Orthorhombic Fr2Bi3 from first principles

The starting structure is a guess, made by putting other elements into another crystal's structure, with its cell estimated from like compounds, by learned potentials and a fit to DFT's volumes.

How was it computed?
PBEsol: plane-wave DFT (VASP), gave the structure

Computing times, on virtual CPUs of a shared Intel Xeon server
Method | k-points | One run
PBEsol (VASP) | 5×5×5 | 3.5 min on 8 CPUs
TM (VASP) | 5×5×5 | 4.8 min on 12 CPUs
HSE06 (VASP) | 3×3×3 | 21 min on 16 CPUs
One run is the wall time to compute the 10-atom cell from scratch, at fixed geometry with those k-points, plus any analysis of its bands, orbitals and charges, which differs between methods.

Where are the atoms?
The crystal is orthorhombic (Fmmm). Its primitive cell in POSCAR format:
Fr2Bi3
1.0
0 6.3048 8.0913
4.4509 0 8.0913
4.4509 6.3048 0
Bi Fr
6 4
Direct
0.3195 0.3195 0.6805
0.6805 0.6805 0.3195
0.109 0.7066 0.891
0.891 0.2934 0.109
0.7066 0.109 0.2934
0.2934 0.891 0.7066
0.25 0.25 0.25
0.75 0.75 0.75
0.2796 0.7204 0.2796
0.7204 0.2796 0.7204

What does the calculation predict?
Property | PBEsol
Formation energy (eV/atom) | −0.251
Volume per atom (Å³) | 45.41

It has no band gap in PBEsol. r2SCAN in the program VASP has no result, as it relaxes the parent to another structure. The machine-learned potential PET-MAD-S 1.6 has no result, as it relaxes the parent to another structure.